Relaxed crystal structures

IrAsSe (R-3), relaxed in r2SCAN+rVV10:
{"group": "R-3", "cell": {"a": 8.422, "c": 20.597}, "sites": [["Ir", "3a", 0, 0, 0], ["Ir", "3b", 0, 0, 0.5], ["Ir", "9e", 0.5, 0, 0], ["Ir", "9d", 0.5, 0, 0.5], ["As", "18f", 0.2458, 0.9957, 0.0629], ["As", "6c", 0, 0, 0.1881], ["Se", "18f", 0.2456, 0.9875, 0.564], ["Se", "6c", 0, 0, 0.3076]]}

Ir4As3Se5 (R3), relaxed in r2SCAN+rVV10:
{"group": "R3", "cell": {"a": 8.414, "c": 20.827}, "sites": [["Ir", "3a", 0, 0, 0.002], ["Ir", "3a", 0, 0, 0.5018], ["Ir", "9b", 0.4958, 0.003, -0.0009], ["Ir", "9b", 0.4966, 0.0045, 0.4994], ["As", "9b", 0.2452, 0.994, 0.0632], ["As", "9b", 0.2449, 0.994, 0.5631], ["Se", "9b", 0.7535, 0.0091, 0.9364], ["Se", "9b", 0.7533, 0.009, 0.4363], ["Se", "3a", 0, 0, 0.1886], ["Se", "3a", 0, 0, 0.315], ["Se", "3a", 0, 0, 0.6884], ["Se", "3a", 0, 0, 0.8187]]}

IrAsSe (Pca21), relaxed in r2SCAN+rVV10:
{"group": "Pca2_1", "cell": {"a": 5.966, "b": 17.849, "c": 5.949}, "sites": [["Ir", "4a", 0.0061, 0.0833, 0.0012], ["Ir", "4a", 0.006, 0.252, 0.4945], ["Ir", "4a", 0.0057, 0.4166, 0], ["As", "4a", 0.1216, 0.0427, 0.3774], ["As", "4a", 0.1242, 0.2096, 0.1208], ["As", "4a", 0.1233, 0.3759, 0.375], ["Se", "4a", 0.8852, 0.1221, 0.613], ["Se", "4a", 0.8868, 0.289, 0.8842], ["Se", "4a", 0.8848, 0.4552, 0.6117]]}

IrAsSe (Pca21), relaxed in r2SCAN+rVV10:
{"group": "Pca2_1", "cell": {"a": 5.965, "b": 11.902, "c": 5.948}, "sites": [["Ir", "4a", 0.0055, 0.1252, 0], ["Ir", "4a", 0.0054, 0.3752, 0.4983], ["As", "4a", 0.1222, 0.0639, 0.3759], ["As", "4a", 0.1233, 0.3139, 0.1229], ["Se", "4a", 0.8863, 0.1833, 0.6118], ["Se", "4a", 0.8851, 0.4329, 0.8868]]}

Ir7As5Te3Se8 (R3), relaxed in r2SCAN+rVV10:
{"group": "R3", "cell": {"a": 8.559, "c": 21.037}, "sites": [["Ir", "3a", 0, 0, 0.503], ["Ir", "9b", 0.4941, -0.0024, -0.0049], ["Ir", "9b", 0.4889, -0.0068, 0.4992], ["Se", "9b", 0.2536, 0.0043, 0.0601], ["As", "9b", 0.2393, 0.981, 0.5638], ["Se", "9b", 0.7476, 0.0021, 0.935], ["Te", "9b", 0.7554, 0.0122, 0.4343], ["Se", "3a", 0, 0, 0.1894], ["As", "3a", 0, 0, 0.3054], ["Se", "3a", 0, 0, 0.6896], ["As", "3a", 0, 0, 0.8107]]}

Ir7As5Te2Se9 (P1), relaxed in r2SCAN+rVV10:
{"group": "P1", "cell": {"a": 8.54, "b": 8.534, "c": 8.567, "alpha": 59.64, "beta": 59.53, "gamma": 59.5}, "sites": [["Ir", "1a", 0.502, 0.502, 0.502], ["Ir", "1a", 0.4971, 0.4956, 0.9958], ["Ir", "1a", 1.0063, 0.4927, 0.4973], ["Ir", "1a", 0.5064, 0.9913, 0.4913], ["Ir", "1a", 1.0019, -0.0073, 0.5004], ["Ir", "1a", 0.51, 0.9858, 0.005], ["Ir", "1a", 0.0103, 0.4989, 0.9914], ["As", "1a", 0.8101, 0.3041, 0.5785], ["As", "1a", 0.5855, 0.7981, 0.3075], ["As", "1a", 0.312, 0.5791, 0.8013], ["As", "1a", 0.1989, 0.6845, 0.4222], ["As", "1a", 0.3124, 0.3053, 0.3066], ["Te", "1a", 0.4256, 0.1874, 0.6915], ["Te", "1a", 0.6941, 0.4159, 0.1932], ["Se", "1a", 0.3116, 0.8031, 0.0727], ["Se", "1a", 0.0591, 0.3102, 0.8107], ["Se", "1a", 0.8231, 0.0467, 0.3097], ["Se", "1a", 0.692, 0.1854, 0.9299], ["Se", "1a", 0.9391, 0.6825, 0.1888], ["Se", "1a", 0.194, 0.9301, 0.6824], ["Se", "1a", 0.197, 0.183, 0.1912], ["Se", "1a", 0.6941, 0.6824, 0.6865], ["Se", "1a", 0.8188, 0.8047, 0.8076]]}

OsAsSe (P21/c), relaxed in r2SCAN+rVV10:
{"group": "P2_1/c", "cell": {"a": 6.109, "b": 6.078, "c": 6.182, "beta": 112.51}, "sites": [["Os", "4e", 0.2744, 0.9971, 0.2942], ["Se", "4e", 0.3408, 0.3719, 0.1882], ["As", "4e", 0.1444, 0.6324, 0.3808]]}
